Relaxed surfaces of GaTaO4 (I41md)

Miller indices refer to the conventional cell with roughly a = 6.5 Å, c = 6.0 Å. A slab's termination, or an adsorbate's site, needn't be the most stable one. Unless it was free, the lattice is the bulk crystal's, which may come from another functional.

A (110) slab (4 Ga, 16 O and 4 Ta atoms), relaxed in r2SCAN:
24
Lattice="5.5377 0 0 -2.2312 5.0683 0 0 0 23.7178" pbc="T T F"
O 4.212 0.886 7.383
O 0.235 3.504 7.412
Ta -0.944 2.407 8.35
Ga 0.657 5.042 8.441
O 2.762 1.865 9.15
O -1.129 4.354 9.243
O 0.075 1.753 9.782
O 1.726 4.359 9.857
Ga 1.736 2.488 10.626
Ta -2.163 4.926 10.745
O 1.643 0.762 11.558
O 3.339 3.254 11.635
O 0.571 3.254 12.083
O 4.412 0.762 12.16
Ta 0.606 4.926 12.973
Ga -1.033 2.488 13.092
O 2.844 1.753 13.936
O -1.043 4.359 13.861
O 1.639 4.354 14.475
O -0.007 1.865 14.568
Ga -2.111 5.042 15.277
Ta 1.825 2.407 15.368
O 1.443 0.886 16.335
O 3.004 3.504 16.305

A (110) slab with H added as an adsorbate (4 Ga, 1 H, 16 O and 4 Ta atoms, net moment 0.1 μB), relaxed in r2SCAN with the first 14 atoms held:
25
Lattice="5.5377 0 0 -2.2312 5.0683 0 0 0 23.7178" pbc="T T F"
O 4.212 0.886 6.133
O 0.235 3.504 6.162
Ta -0.944 2.407 7.1
Ga 0.657 5.042 7.191
O 2.762 1.865 7.9
O -1.129 4.354 7.993
O 0.075 1.753 8.532
O 1.726 4.359 8.607
Ga 1.736 2.488 9.376
Ta -2.163 4.926 9.495
O 1.643 0.762 10.308
O 3.339 3.254 10.385
O 0.571 3.254 10.833
O 4.412 0.762 10.91
Ga -1.042 2.517 11.747
Ta 0.587 4.948 11.703
O -1.04 4.355 12.647
O 2.833 1.759 12.668
O -0.027 1.907 13.244
O 1.668 4.391 13.311
Ga 0.077 0.058 13.995
Ta 1.708 2.45 13.958
O 1.345 1.003 15.107
O 2.974 3.518 15.162
H 3.52 3.25 15.903

A (110) slab with H added as an adsorbate (4 Ga, 1 H, 16 O and 4 Ta atoms), relaxed in r2SCAN with the first 14 atoms held:
25
Lattice="5.5377 0 0 -2.2312 5.0683 0 0 0 23.7178" pbc="T T F"
O 4.212 0.886 6.133
O 0.235 3.504 6.162
Ta -0.944 2.407 7.1
Ga 0.657 5.042 7.191
O 2.762 1.865 7.9
O -1.129 4.354 7.993
O 0.075 1.753 8.532
O 1.726 4.359 8.607
Ga 1.736 2.488 9.376
Ta -2.163 4.926 9.495
O 1.643 0.762 10.308
O 3.339 3.254 10.385
O 0.571 3.254 10.833
O 4.412 0.762 10.91
Ga -1.042 2.525 11.682
Ta 0.589 4.954 11.726
O 2.794 1.766 12.625
O -1.07 4.378 12.6
O -0.166 1.998 13.389
O 1.624 4.363 13.365
H -0.804 2.324 14.065
Ta 1.881 2.448 14.08
Ga -2.072 4.945 14.106
O 3.294 3.253 14.992
O 1.371 0.958 15.083
